Relaxed point defects in GaInAs2 (Pmn21)

Each is one defect in a periodic cell, named by the atoms that it adds and removes. Nearby atoms may have rearranged, and its site needn't be the most stable one. Unless it was free, the lattice is the bulk crystal's, which may come from another functional.

One As vacancy (As23Ga12In12, charge -3), relaxed in r2SCAN+rVV10:
47
Lattice="0 8.3064 -5.8618 0 8.3064 5.8618 12.4066 0 0" pbc="T T T"
As 0.04 7.554 -4.355
As 4.078 7.329 -4.288
As 8.272 7.423 -4.295
In 1.447 11.071 -3.136
In 10.904 11.598 -3.08
In 6.187 11.345 -3.01
Ga 6.18 7.322 -2.94
Ga 10.403 7.417 -2.941
Ga 1.985 7.254 -2.844
As 2.024 13.441 -1.73
As 10.363 5.356 -1.631
As 6.201 13.596 -1.605
As 1.885 5.2 -1.47
As 6.177 5.287 -1.549
As 10.324 13.686 -1.53
As 6.199 9.237 -1.383
As 10.376 9.373 -1.443
As 2.073 9.179 -1.322
In 4.061 13.561 -0.09
Ga 4.12 0.963 0.003
Ga 8.349 1.06 0.014
In 4.049 5.185 -0.004
In 8.317 5.266 -0.012
Ga 4.134 9.246 0.016
Ga 12.386 9.186 0.034
Ga 8.317 9.276 -0.046
In 8.255 13.598 0.017
In 0.041 13.67 0.011
Ga 0.275 1.581 0.242
In 12.164 4.635 0.256
As 0.005 11.319 1.307
As 4.14 11.327 1.323
As 8.255 11.316 1.33
As 3.944 2.957 1.429
As 8.437 3.062 1.444
As 12.377 7.21 1.5
As 4.147 7.336 1.563
As 8.327 7.408 1.575
Ga 2.018 7.269 2.912
Ga 6.234 7.352 2.929
In 2.065 11.325 2.93
In 6.195 11.348 2.934
In 10.341 11.389 2.918
Ga 10.42 7.44 3.019
As 2.099 9.176 4.453
As 6.239 9.242 4.527
As 10.475 9.358 4.594

One As vacancy (As23Ga12In12, charge +1), relaxed in r2SCAN+rVV10:
47
Lattice="0 8.3064 -5.8618 0 8.3064 5.8618 12.4066 0 0" pbc="T T T"
As 4.108 7.324 -4.269
As 8.286 7.328 -4.268
As 12.401 7.312 -4.227
In 1.662 11.432 -3.122
In 10.753 11.432 -3.139
Ga 6.2 7.321 -2.915
In 6.212 11.365 -2.923
Ga 2.06 7.326 -2.843
Ga 10.336 7.33 -2.849
As 6.199 5.29 -1.555
As 2.049 13.598 -1.632
As 6.193 13.645 -1.63
As 10.335 13.582 -1.627
As 2.027 5.255 -1.473
As 10.375 5.26 -1.478
As 6.21 9.243 -1.377
As 2.015 9.325 -1.434
As 10.394 9.328 -1.444
Ga 0 0.574 -0.199
In 4.15 5.245 0.045
In 8.252 5.254 0.04
Ga 4.121 9.335 -0.038
Ga 8.301 9.33 -0.037
Ga 12.402 9.259 -0.023
In 12.396 13.549 -0.036
In 4.128 13.553 -0.04
In 8.251 13.552 -0.037
Ga 4.133 0.969 0.091
Ga 8.272 0.97 0.088
In 12.403 5.161 0.208
As 0 11.306 1.333
As 4.011 3.011 1.422
As 8.398 3.018 1.409
As 4.145 11.338 1.358
As 8.263 11.331 1.359
As 4.129 7.429 1.533
As 8.289 7.429 1.539
As 0.004 7.393 1.595
Ga 10.336 7.348 2.95
Ga 2.082 7.354 2.937
Ga 6.204 7.407 2.915
In 2.054 11.391 2.917
In 10.351 11.394 2.916
In 6.203 11.347 2.966
As 2.11 9.267 4.503
As 10.301 9.27 4.504
As 6.204 9.245 4.563

One As vacancy (As23Ga12In12, charge -1), relaxed in r2SCAN+rVV10:
47
Lattice="0 8.3064 -5.8618 0 8.3064 5.8618 12.4066 0 0" pbc="T T T"
As 0.033 7.25 -4.285
As 4.043 7.27 -4.29
As 8.283 7.404 -4.27
In 1.626 10.971 -3.492
In 10.635 11.693 -3.302
Ga 6.162 7.324 -2.963
Ga 10.385 7.382 -2.897
In 6.179 11.36 -2.902
Ga 1.987 7.175 -2.773
As 1.993 13.333 -1.852
As 6.165 5.31 -1.572
As 10.434 9.456 -1.558
As 6.197 13.646 -1.615
As 10.311 13.678 -1.571
As 10.35 5.345 -1.519
As 2.039 9.238 -1.434
As 6.2 9.225 -1.369
As 1.851 5.151 -1.32
Ga 8.355 9.349 -0.085
In 0.047 13.521 -0.094
In 4.024 13.524 -0.144
Ga 4.179 0.919 0.02
Ga 8.345 1.027 0.037
In 4.09 5.218 0.019
In 8.242 5.326 0.012
Ga 4.104 9.302 -0.011
Ga 12.399 9.298 -0.041
In 8.246 13.597 0.021
Ga 0.325 1.074 0.362
In 12.128 5.026 0.451
As 4.093 2.954 1.365
As 8.272 3.076 1.372
As 0.007 11.317 1.351
As 4.114 11.344 1.35
As 8.293 11.334 1.364
As 4.124 7.387 1.545
As 12.392 7.436 1.567
As 8.379 7.485 1.567
Ga 2.043 7.252 2.942
Ga 6.246 7.389 2.869
In 6.199 11.352 2.943
In 2.051 11.333 2.985
In 10.369 11.399 2.985
Ga 10.432 7.499 3.079
As 2.136 9.164 4.498
As 6.262 9.222 4.516
As 10.534 9.388 4.712

One As vacancy (As23Ga12In12, charge -2, atomic moments summing to 0.6 μB), relaxed in r2SCAN+rVV10:
47
Lattice="0 8.3064 -5.8618 0 8.3064 5.8618 12.4066 0 0" pbc="T T T"
As 0.023 7.255 -4.29
As 4.082 7.317 -4.319
As 8.301 7.386 -4.252
In 1.37 11.108 -3.666
In 10.681 11.505 -3.165
Ga 6.177 7.327 -2.952
In 6.152 11.369 -2.938
Ga 2.03 7.27 -2.842
Ga 10.401 7.325 -2.849
As 1.981 13.364 -1.837
As 6.221 5.307 -1.559
As 6.168 13.634 -1.594
As 10.3 13.647 -1.591
As 1.987 9.343 -1.515
As 1.952 5.252 -1.441
As 10.454 5.294 -1.442
As 6.177 9.242 -1.37
As 10.362 9.344 -1.442
Ga 4.049 9.316 -0.055
In 0.027 13.531 -0.089
In 3.991 13.536 -0.127
Ga 4.181 0.977 0.015
In 4.121 5.215 0.003
In 8.307 5.292 0.035
Ga 8.3 9.297 -0.027
Ga 12.404 9.281 -0.035
In 8.251 13.602 0.005
Ga 8.352 1.023 0.056
Ga 0.28 1.056 0.32
In 12.384 4.995 0.462
As 0.006 11.316 1.345
As 4.119 11.339 1.343
As 4.001 2.981 1.395
As 8.315 3.055 1.42
As 8.305 11.335 1.362
As 4.11 7.399 1.521
As 8.332 7.446 1.608
As 12.402 7.438 1.568
Ga 6.204 7.38 2.901
In 6.213 11.365 2.93
Ga 2.048 7.275 2.95
In 2.057 11.356 2.975
In 10.38 11.391 2.995
Ga 10.423 7.464 3.059
As 2.138 9.181 4.491
As 6.267 9.244 4.52
As 10.521 9.354 4.692

One As vacancy (As23Ga12In12, charge -4, atomic moments summing to 0.5 μB), relaxed in r2SCAN+rVV10:
47
Lattice="0 8.3064 -5.8618 0 8.3064 5.8618 12.4066 0 0" pbc="T T T"
As 0.025 7.549 -4.355
As 4.102 7.365 -4.291
As 8.286 7.412 -4.291
In 1.461 11.193 -3.218
In 10.899 11.468 -3.159
In 6.198 11.353 -3.029
Ga 1.999 7.295 -2.867
Ga 6.195 7.336 -2.935
Ga 10.411 7.382 -2.914
As 2.035 13.477 -1.684
As 6.191 5.288 -1.561
As 10.428 5.333 -1.578
As 6.197 13.584 -1.583
As 10.344 13.616 -1.582
As 1.911 5.248 -1.506
As 2.061 9.242 -1.364
As 6.199 9.251 -1.374
As 10.36 9.335 -1.412
In 4.063 13.572 -0.053
Ga 4.108 0.987 -0.015
Ga 8.336 1.04 -0.003
In 4.056 5.194 -0.018
In 8.334 5.246 -0.026
Ga 4.109 9.242 0
Ga 12.398 9.191 0.034
Ga 8.31 9.26 -0.024
In 8.293 13.604 -0.01
In 0.025 13.668 0.025
Ga 0.142 1.61 0.314
In 12.296 4.629 0.337
As 0.001 11.318 1.314
As 4.127 11.315 1.332
As 8.271 11.326 1.328
As 3.972 2.973 1.421
As 8.429 3.039 1.429
As 12.384 7.232 1.505
As 4.127 7.34 1.563
As 8.295 7.376 1.574
Ga 2.009 7.299 2.944
Ga 6.21 7.332 2.934
In 6.202 11.352 2.915
In 10.346 11.381 2.941
Ga 10.398 7.398 2.994
In 2.054 11.331 2.951
As 2.04 9.2 4.501
As 6.222 9.242 4.509
As 10.443 9.303 4.562

One Ga vacancy (As24Ga11In12, charge -3), loosely relaxed in r2SCAN+rVV10:
47
Lattice="0 8.3064 -5.8618 0 8.3064 5.8618 12.4066 0 0" pbc="T T T"
As 0.009 7.672 -4.433
As 4.104 7.389 -4.292
As 8.309 7.391 -4.29
Ga 6.206 7.332 -2.963
In 1.926 11.362 -2.999
In 6.202 11.355 -2.964
In 10.475 11.368 -2.995
Ga 1.952 7.321 -2.946
Ga 10.473 7.319 -2.949
As 2.017 5.276 -1.577
As 6.201 5.293 -1.59
As 10.385 5.276 -1.577
As 2.029 13.608 -1.6
As 6.205 13.601 -1.584
As 10.384 13.613 -1.599
As 2.067 9.241 -1.373
As 6.205 9.234 -1.374
As 10.345 9.244 -1.375
Ga 4.065 0.965 -0.07
Ga 8.345 0.965 -0.068
In 4.102 5.249 -0.018
In 8.301 5.251 -0.018
Ga 0.001 9.279 0.028
Ga 4.126 9.278 0.007
Ga 8.285 9.278 0.004
In 4.098 13.586 -0.015
In 8.313 13.59 -0.018
In -0.001 5.128 0.147
In 0.005 13.706 0.107
As 12.401 2.679 1.154
As 8.297 11.329 1.348
As 4.108 2.996 1.352
As 8.297 2.999 1.353
As 4.11 11.328 1.355
As 0.002 11.35 1.356
As -0.001 7.37 1.581
As 4.125 7.369 1.561
As 8.278 7.371 1.561
Ga 6.2 7.351 2.928
In 6.205 11.339 2.911
Ga 2.069 7.436 3.007
Ga 10.331 7.443 3.006
In 2.051 11.247 3.011
In 10.352 11.253 3.004
As 6.205 9.237 4.505
As 1.895 9.218 4.659
As 10.512 9.228 4.653

One Ga vacancy (As24Ga11In12, charge -2, atomic moments summing to 0.6 μB), relaxed in r2SCAN+rVV10:
47
Lattice="0 8.3064 -5.8618 0 8.3064 5.8618 12.4066 0 0" pbc="T T T"
As 0.013 7.528 -4.387
As 4.138 7.403 -4.301
As 8.277 7.411 -4.306
In 1.929 11.377 -3.019
In 6.212 11.368 -2.966
In 10.484 11.386 -3.015
Ga 6.208 7.338 -2.936
Ga 2.032 7.363 -2.941
Ga 10.384 7.37 -2.949
As 1.996 5.293 -1.584
As 6.2 5.292 -1.591
As 10.4 5.3 -1.596
As 2.05 13.602 -1.6
As 6.205 13.602 -1.569
As 10.364 13.613 -1.602
As 6.206 9.247 -1.369
As 2.067 9.267 -1.379
As 10.347 9.272 -1.381
Ga 4.081 0.972 -0.07
Ga 8.328 0.978 -0.078
In 4.1 5.247 -0.026
In 8.3 5.253 -0.028
Ga 0.003 9.277 0.019
Ga 4.125 9.281 0.009
Ga 8.283 9.281 0.008
In 0.004 13.625 0.047
In 4.104 13.575 0.004
In 8.31 13.583 -0.002
In 12.395 5.163 0.147
As 0.005 2.717 1.138
As 4.113 2.994 1.349
As 8.311 3 1.343
As 4.1 11.319 1.375
As 8.302 11.324 1.363
As 12.404 11.324 1.383
As 4.122 7.367 1.555
As 8.277 7.367 1.555
As 12.402 7.388 1.589
Ga 6.199 7.342 2.925
In 6.205 11.337 2.917
Ga 2.068 7.412 2.999
Ga 10.327 7.429 2.997
In 2.038 11.257 3.036
In 10.353 11.257 3.03
As 6.201 9.229 4.503
As 1.922 9.186 4.661
As 10.489 9.197 4.654

One In vacancy (As24Ga12In11, charge -3), relaxed in r2SCAN+rVV10:
47
Lattice="0 8.3064 -5.8618 0 8.3064 5.8618 12.4066 0 0" pbc="T T T"
As 4.122 7.372 -4.287
As 8.28 7.377 -4.29
As 12.404 7.374 -4.297
In 1.94 11.324 -3.01
In 6.202 11.349 -2.965
In 10.468 11.33 -3.011
Ga 2.051 7.223 -2.854
Ga 10.351 7.226 -2.857
Ga 6.202 7.321 -2.922
As 2.06 13.6 -1.624
As 6.199 13.602 -1.593
As 10.338 13.605 -1.622
As 6.201 5.296 -1.542
As 1.714 5.312 -1.382
As 10.688 5.321 -1.38
As 2.04 9.229 -1.377
As 6.202 9.241 -1.359
As 10.363 9.231 -1.378
In 3.986 5.266 -0.106
In 8.418 5.269 -0.104
Ga 4.106 0.972 0.006
Ga 8.302 0.979 0.005
Ga 4.099 9.264 0.009
Ga 8.304 9.268 0.01
In 4.113 13.566 -0.011
In 8.285 13.569 -0.01
In 12.404 13.558 -0.006
Ga -0.001 1.053 0.109
Ga 12.403 9.181 0.094
As 0.003 3.262 1.143
As 4.111 3.028 1.344
As 8.294 3.033 1.346
As 12.4 7.13 1.414
As 4.111 11.315 1.365
As 8.294 11.32 1.367
As 12.404 11.295 1.354
As 4.104 7.352 1.56
As 8.299 7.356 1.559
Ga 6.203 7.335 2.897
Ga 1.949 7.377 2.891
Ga 10.45 7.382 2.896
In 6.201 11.362 2.934
In 2.043 11.481 3.007
In 10.361 11.49 3.01
As 6.205 9.218 4.496
As 2.044 9.255 4.496
As 10.365 9.259 4.495

One In vacancy (As24Ga12In11, charge -2, atomic moments summing to 0.6 μB), loosely relaxed in r2SCAN+rVV10:
47
Lattice="0 8.3064 -5.8618 0 8.3064 5.8618 12.4066 0 0" pbc="T T T"
As 0.004 7.397 -4.314
As 4.109 7.353 -4.261
As 8.294 7.352 -4.262
In 1.919 11.335 -3.017
In 6.199 11.35 -2.973
In 10.495 11.353 -3.016
Ga 6.203 7.324 -2.908
Ga 10.395 7.268 -2.858
Ga 2.019 7.234 -2.849
As 2.058 13.59 -1.617
As 6.195 13.597 -1.602
As 10.332 13.603 -1.611
As 6.2 5.295 -1.526
As 1.65 5.305 -1.381
As 10.71 5.314 -1.399
As 2.034 9.245 -1.387
As 6.202 9.258 -1.351
As 10.376 9.261 -1.384
In 3.965 5.262 -0.058
Ga 4.096 0.938 -0.004
Ga 8.313 0.954 0.009
In 8.424 5.27 -0.039
Ga 4.092 9.282 0.005
Ga 8.317 9.289 0.006
In 4.115 13.57 -0.012
In 8.281 13.566 -0.01
In 12.4 13.563 -0.003
Ga 0.016 1.084 0.097
Ga 0 9.175 0.08
As -0.001 3.328 1.079
As 4.091 3.001 1.331
As 8.31 3.01 1.345
As 0.012 11.286 1.341
As 12.381 7.1 1.37
As 4.116 11.332 1.375
As 8.305 11.337 1.391
As 4.083 7.37 1.559
As 8.305 7.383 1.568
Ga 1.926 7.342 2.877
Ga 6.197 7.334 2.891
Ga 10.459 7.363 2.889
In 6.203 11.359 2.95
In 10.403 11.44 3.009
In 2.037 11.469 3.009
As 2.038 9.236 4.473
As 6.207 9.206 4.508
As 10.377 9.239 4.499

One interstitial As atom (As25Ga12In12, charge +1), relaxed in r2SCAN+rVV10:
49
Lattice="0 8.3064 -5.8618 0 8.3064 5.8618 12.4066 0 0" pbc="T T T"
As 4.134 7.38 -4.358
As 0.064 7.478 -4.294
As 8.222 7.492 -4.301
As 10.265 10.422 -4.195
Ga 6.155 7.359 -2.963
Ga 10.35 7.5 -3.016
In 1.982 11.315 -2.958
In 6.258 11.322 -2.976
Ga 2.12 7.341 -2.938
In 10.359 11.37 -1.877
As 10.348 5.364 -1.754
As 2.093 5.275 -1.656
As 6.179 5.298 -1.676
As 2.086 13.543 -1.585
As 6.208 13.549 -1.597
As 2.083 9.218 -1.371
As 6.218 9.225 -1.384
As 10.349 13.839 -1.379
As 10.373 8.94 -1.008
Ga 0.095 0.919 -0.167
Ga 8.16 0.909 -0.199
In 8.295 5.409 -0.189
In 12.386 5.382 -0.164
In 4.142 5.21 -0.065
Ga 4.125 0.966 -0.033
Ga 4.152 9.281 -0.02
In 4.152 13.529 -0.01
Ga 0.136 9.206 0.137
Ga 8.181 9.215 0.109
In 0.097 13.649 0.089
In 8.194 13.646 0.09
As 8.134 3.067 0.985
As 0.041 3.053 1.058
As 4.111 2.988 1.333
As 0.011 11.325 1.331
As 4.149 11.297 1.324
As 8.274 11.322 1.329
As 4.139 7.32 1.47
As 0.083 7.29 1.611
As 8.211 7.305 1.597
Ga 10.347 7.345 2.824
Ga 2.159 7.238 2.922
Ga 6.126 7.241 2.902
In 2.084 11.328 2.884
In 6.204 11.332 2.894
In 10.344 11.33 2.907
As 2.139 9.183 4.384
As 6.112 9.172 4.376
As 10.339 9.196 4.428

One interstitial As atom (As25Ga12In12, charge -1), loosely relaxed in r2SCAN+rVV10:
49
Lattice="0 8.3064 -5.8618 0 8.3064 5.8618 12.4066 0 0" pbc="T T T"
As 0.05 7.278 -4.177
As 4.138 7.385 -4.193
As 8.278 7.426 -4.234
Ga 6.21 7.3 -2.868
Ga 10.361 7.491 -2.865
In 1.974 11.329 -2.913
In 10.276 11.369 -2.947
Ga 2.086 7.305 -2.794
In 6.068 11.42 -2.677
As 2.169 5.209 -1.564
As 10.347 5.46 -1.61
As 2.072 13.587 -1.561
As 6.254 5.277 -1.515
As 10.331 13.581 -1.546
As 6.106 13.717 -1.479
As 2.048 9.241 -1.296
As 6.183 9.185 -1.305
As 10.353 9.334 -1.295
As 9.941 2.214 -0.727
In 0.043 5.127 -0.088
Ga 8.263 9.248 0.025
Ga 4.118 9.261 0.044
In 0.012 13.525 0.017
In 8.241 13.685 -0.017
Ga 0.309 0.746 0.094
Ga 4.272 0.962 0.104
Ga 8.099 1.044 0.134
In 4.188 5.206 0.071
In 8.341 5.241 0.073
Ga 12.404 9.236 0.103
In 4.058 13.59 0.114
As 8.039 11.379 1.202
As 12.358 2.892 1.321
As 4.051 11.297 1.388
As 12.292 11.314 1.409
As 4.124 2.991 1.457
As 0.062 7.214 1.496
As 8.051 3.085 1.569
As 4.132 7.361 1.573
As 8.286 7.396 1.626
In 10.035 11.591 2.784
Ga 10.405 7.237 2.924
Ga 6.179 7.358 2.938
Ga 2.087 7.32 2.964
In 1.971 11.263 2.977
In 6.126 11.361 2.98
As 11.472 9.116 3.916
As 6.203 9.231 4.514
As 2.316 9.191 4.567

One interstitial As atom (As25Ga12In12, charge -3), relaxed in r2SCAN+rVV10:
49
Lattice="0 8.3064 -5.8618 0 8.3064 5.8618 12.4066 0 0" pbc="T T T"
As 4.054 7.395 -4.336
As 8.129 7.353 -4.306
As 12.392 7.444 -4.285
Ga 2.026 7.23 -2.965
Ga 6.066 7.331 -2.98
In 10.453 11.213 -2.899
In 2.13 11.231 -2.837
In 6.244 11.284 -2.842
As 11.293 5.572 -2.575
Ga 9.587 7.201 -2.36
As 6.039 5.307 -1.619
As 2.097 13.535 -1.556
As 10.417 13.514 -1.573
As 6.252 13.574 -1.554
As 2.053 5.251 -1.489
As 2.158 9.089 -1.328
As 6.263 9.165 -1.288
As 10.409 9.221 -1.246
In 8.236 6.08 -0.507
As 9.734 4.067 -0.255
Ga 0.125 0.965 0.006
Ga 4.128 0.997 -0.003
In 12.17 5.244 -0.04
Ga 0.107 9.216 0.044
In 4.175 13.561 0.007
In 8.351 13.578 0.009
Ga 8.355 0.935 0.077
In 4.107 5.237 0.071
Ga 4.187 9.222 0.057
Ga 8.356 9.352 0.146
In 0.045 13.611 0.09
As 12.349 11.248 1.328
As 4.127 11.3 1.347
As 0.145 2.991 1.402
As 4.189 2.987 1.414
As 8.232 11.401 1.425
As 8.323 2.9 1.481
As 0.006 7.316 1.595
As 4.158 7.349 1.641
As 8.259 7.457 1.713
In 2.013 11.396 2.889
Ga 2.07 7.277 2.976
Ga 6.205 7.348 3.028
Ga 10.368 7.277 3.012
In 6.162 11.342 2.983
In 10.265 11.421 3.067
As 2.123 9.26 4.421
As 10.415 9.174 4.521
As 6.24 9.248 4.573

One interstitial As atom (As25Ga12In12, charge -2, atomic moments summing to 0.5 μB), loosely relaxed in r2SCAN+rVV10:
49
Lattice="0 8.3064 -5.8618 0 8.3064 5.8618 12.4066 0 0" pbc="T T T"
As 4.041 7.374 -4.298
As 8.137 7.438 -4.31
As 12.341 7.482 -4.285
In 10.27 11.277 -2.962
Ga 1.992 7.244 -2.923
Ga 6.074 7.322 -2.937
Ga 10.062 7.342 -2.802
In 2.139 11.237 -2.756
In 6.256 11.236 -2.815
As 11.336 5.373 -2.473
As 6.177 5.306 -1.589
As 2.111 5.235 -1.483
As 10.36 13.518 -1.548
As 2.025 13.553 -1.507
As 6.192 13.554 -1.544
As 2.147 9.074 -1.294
As 6.211 9.14 -1.256
As 10.331 9.244 -1.28
In 8.478 6.096 -0.616
As 10.045 4.131 -0.446
Ga 0.051 1.006 -0.002
Ga 4.104 0.994 0.045
Ga 0.059 9.18 -0.011
In 4.129 13.561 0.021
In 8.283 13.634 0.01
Ga 8.264 1.083 0.096
In 4.202 5.225 0.083
Ga 4.158 9.198 0.112
Ga 8.288 9.319 0.148
In 12.364 13.595 0.127
In 0.004 5.173 0.159
As 12.403 11.205 1.286
As 8.184 3.163 1.353
As 4.112 11.298 1.363
As 8.193 11.405 1.386
As 0.118 2.911 1.533
As 4.164 2.985 1.46
As 12.376 7.346 1.624
As 4.134 7.322 1.673
As 8.249 7.406 1.686
In 2.02 11.349 2.925
In 10.296 11.262 2.882
Ga 2.041 7.28 2.997
Ga 6.19 7.321 3.034
Ga 10.317 7.274 3.036
In 6.148 11.337 2.993
As 2.086 9.237 4.481
As 10.343 9.189 4.538
As 6.188 9.238 4.567

One interstitial Ga atom (As24Ga13In12, charge +3), relaxed in r2SCAN+rVV10:
49
Lattice="0 8.3064 -5.8618 0 8.3064 5.8618 12.4066 0 0" pbc="T T T"
As 0 7.393 -4.309
As 4.129 7.391 -4.309
As 8.269 7.426 -4.244
Ga 2.067 7.321 -2.929
Ga 6.173 7.321 -2.938
Ga 10.364 7.323 -2.938
In 6.077 11.217 -2.941
In 10.46 11.22 -2.938
In 2.065 11.302 -2.916
As 2.066 5.293 -1.598
As 6.132 5.29 -1.609
As 10.408 5.291 -1.61
As 2.065 13.594 -1.649
As 6.219 13.589 -1.599
As 10.315 13.601 -1.603
As 2.066 9.204 -1.369
As 6.169 9.172 -1.342
As 10.368 9.173 -1.338
In 8.271 5.291 -0.193
Ga 8.266 9.334 -0.099
Ga 8.274 0.899 -0.043
Ga 0.03 0.975 0.007
Ga 4.105 0.974 0.01
In 0.033 5.289 0.014
In 4.1 5.291 0.013
Ga 0.031 9.262 0.014
Ga 4.102 9.262 0.016
In 0.122 13.559 0.068
In 4.011 13.557 0.067
In 8.268 13.572 0.152
As 0.046 3.025 1.316
As 4.085 3.026 1.315
As 0.002 11.299 1.333
As 4.137 11.299 1.337
As 8.268 3.044 1.378
As 8.271 11.264 1.381
As 0.025 7.387 1.572
As 4.115 7.386 1.574
As 8.276 7.412 1.598
Ga 8.269 5.149 2.828
In 6.181 11.347 2.928
In 10.363 11.349 2.921
In 2.068 11.357 2.928
Ga 2.068 7.375 2.951
Ga 6.134 7.433 2.963
Ga 10.414 7.438 2.958
As 2.07 9.25 4.493
As 6.187 9.281 4.542
As 10.359 9.285 4.536

One interstitial Ga atom (As24Ga13In12, charge +1), relaxed in r2SCAN+rVV10:
49
Lattice="0 8.3064 -5.8618 0 8.3064 5.8618 12.4066 0 0" pbc="T T T"
As 4.114 7.42 -4.318
As 8.244 7.386 -4.277
As 12.389 7.385 -4.278
Ga 10.319 7.284 -2.937
Ga 2.065 7.376 -2.948
Ga 6.164 7.382 -2.949
In 2.065 11.349 -2.895
In 6.181 11.355 -2.902
In 10.32 11.15 -2.765
As 2.167 5.282 -1.699
As 6.048 5.289 -1.703
As 10.315 5.269 -1.574
As 2.063 13.596 -1.557
As 6.16 13.598 -1.56
As 10.315 13.569 -1.517
As 6.186 9.226 -1.353
As 10.319 9.076 -1.256
As 2.05 9.218 -1.349
In 0.168 5.278 -0.129
In 8.05 5.295 -0.14
Ga 4.108 1 0.002
Ga 8.236 0.985 0.047
Ga 12.395 0.985 0.049
In 4.11 5.275 0.046
Ga 0.011 9.252 0.047
Ga 4.117 9.257 0.001
In 0.013 13.575 0.033
In 4.112 13.579 0.037
In 8.21 13.578 0.029
Ga 8.216 9.251 0.051
As 4.118 11.295 1.321
As 8.259 11.31 1.347
As 4.12 3.021 1.364
As 8.255 3.047 1.373
As 12.389 3.036 1.391
As 12.383 11.309 1.35
Ga 10.305 5.185 1.499
As 0.018 7.362 1.597
As 4.109 7.389 1.589
As 8.203 7.366 1.609
In 2.06 11.292 2.895
In 6.175 11.296 2.893
In 10.318 11.339 2.924
Ga 2.066 7.331 2.985
Ga 6.152 7.339 2.991
Ga 10.317 7.415 3.041
As 2.037 9.243 4.521
As 6.182 9.248 4.524
As 10.316 9.291 4.57

One interstitial In atom (As24Ga12In13, charge +3), relaxed in r2SCAN+rVV10:
49
Lattice="0 8.3064 -5.8618 0 8.3064 5.8618 12.4066 0 0" pbc="T T T"
As 0.03 7.4 -4.306
As 4.141 7.403 -4.306
As 8.291 7.412 -4.258
Ga 6.194 7.324 -2.956
Ga 10.387 7.32 -2.954
In 6.084 11.215 -2.963
In 10.494 11.214 -2.961
Ga 2.087 7.334 -2.924
In 2.084 11.308 -2.927
As 2.08 13.592 -1.651
As 2.09 5.291 -1.618
As 6.151 5.291 -1.635
As 10.436 5.283 -1.638
As 10.425 13.596 -1.56
As 6.145 13.592 -1.548
As 2.088 9.215 -1.374
As 6.18 9.177 -1.362
As 10.394 9.175 -1.359
In 8.295 5.281 -0.24
Ga 8.283 9.379 -0.151
Ga 8.296 0.843 -0.091
Ga 0.054 0.966 -0.003
Ga 4.126 0.97 0.002
In 0.058 5.283 -0.009
In 4.122 5.288 -0.009
Ga 0.053 9.265 0.002
Ga 4.121 9.268 0.008
In 0.171 13.555 0.102
In 3.988 13.558 0.101
In 8.289 13.568 0.134
As 0.073 3.021 1.292
As 4.097 3.027 1.295
As 8.29 2.958 1.311
As 0.031 11.285 1.339
As 4.153 11.291 1.342
As 8.294 11.271 1.363
As 0.057 7.38 1.546
As 8.3 7.489 1.542
As 4.127 7.381 1.551
In 8.281 5.157 2.796
Ga 2.09 7.364 2.938
Ga 6.134 7.432 2.945
Ga 10.456 7.426 2.936
In 2.092 11.336 2.937
In 6.207 11.345 2.91
In 10.382 11.335 2.908
As 2.093 9.231 4.488
As 6.2 9.273 4.52
As 10.389 9.265 4.515

One interstitial In atom (As24Ga12In13, charge +1), relaxed in r2SCAN+rVV10:
49
Lattice="0 8.3064 -5.8618 0 8.3064 5.8618 12.4066 0 0" pbc="T T T"
As 4.11 7.439 -4.334
As 8.242 7.395 -4.273
As 12.394 7.395 -4.279
Ga 2.071 7.388 -2.962
Ga 6.155 7.404 -2.967
Ga 10.321 7.278 -2.945
In 2.074 11.349 -2.874
In 6.164 11.359 -2.887
In 10.313 11.098 -2.737
As 2.213 5.275 -1.754
As 6 5.292 -1.759
As 10.315 5.267 -1.589
As 2.065 13.601 -1.546
As 6.165 13.6 -1.547
As 10.317 13.564 -1.481
As 6.183 9.223 -1.352
As 2.056 9.21 -1.346
As 10.322 9.032 -1.223
In 0.24 5.282 -0.171
In 7.976 5.299 -0.183
Ga 4.105 1.018 -0.004
In 4.109 5.276 0.045
Ga 4.12 9.245 -0.002
In 0.02 13.577 0.05
In 4.115 13.585 0.042
In 8.211 13.58 0.05
Ga 0.003 0.996 0.058
Ga 8.219 0.99 0.054
Ga 0.024 9.246 0.055
Ga 8.206 9.243 0.058
As 4.121 11.287 1.304
As 8.257 11.303 1.344
As 12.387 11.302 1.349
As 0.006 3.033 1.404
As 4.115 3.03 1.367
As 8.223 3.04 1.379
In 10.306 5.181 1.467
As 0.035 7.365 1.605
As 4.11 7.384 1.59
As 8.184 7.372 1.621
In 2.069 11.269 2.876
In 6.173 11.279 2.877
In 10.319 11.341 2.914
Ga 2.075 7.33 2.989
Ga 6.141 7.338 2.999
Ga 10.318 7.449 3.096
As 2.039 9.244 4.52
As 6.176 9.251 4.522
As 10.314 9.331 4.603

One interstitial In atom (As24Ga12In13, charge +2, atomic moments summing to 0.6 μB), relaxed in r2SCAN+rVV10:
49
Lattice="0 8.3064 -5.8618 0 8.3064 5.8618 12.4066 0 0" pbc="T T T"
As 4.112 7.434 -4.324
As 8.249 7.381 -4.276
As 12.386 7.379 -4.277
Ga 2.066 7.388 -2.958
Ga 6.162 7.397 -2.961
Ga 10.318 7.285 -2.936
In 2.073 11.356 -2.878
In 6.158 11.361 -2.885
In 10.314 11.091 -2.725
As 2.234 5.278 -1.738
As 5.984 5.286 -1.742
As 10.316 5.268 -1.554
As 2.08 13.599 -1.554
As 6.148 13.598 -1.554
As 10.318 13.576 -1.52
As 2.048 9.217 -1.351
As 6.188 9.224 -1.354
As 10.32 9.036 -1.223
In 0.253 5.287 -0.183
In 7.967 5.3 -0.191
Ga 4.109 0.998 -0.013
Ga 4.118 9.258 -0.008
In 0.034 13.575 0.021
In 8.196 13.578 0.02
Ga 8.229 0.982 0.051
Ga 12.401 0.981 0.054
In 4.11 5.277 0.086
Ga 0.02 9.259 0.051
Ga 8.209 9.261 0.052
In 4.114 13.583 0.059
As 4.116 11.288 1.314
As 4.114 3.007 1.363
As 8.245 3.048 1.383
As 12.39 3.042 1.393
As 8.26 11.318 1.351
As 12.381 11.316 1.35
In 10.308 5.166 1.469
As 0.014 7.359 1.602
As 4.111 7.404 1.592
As 8.207 7.366 1.61
In 2.062 11.271 2.886
In 6.172 11.276 2.884
In 10.32 11.344 2.922
Ga 2.074 7.325 2.992
Ga 6.147 7.328 2.999
Ga 10.318 7.471 3.084
As 2.033 9.239 4.522
As 6.189 9.244 4.523
As 10.316 9.331 4.597
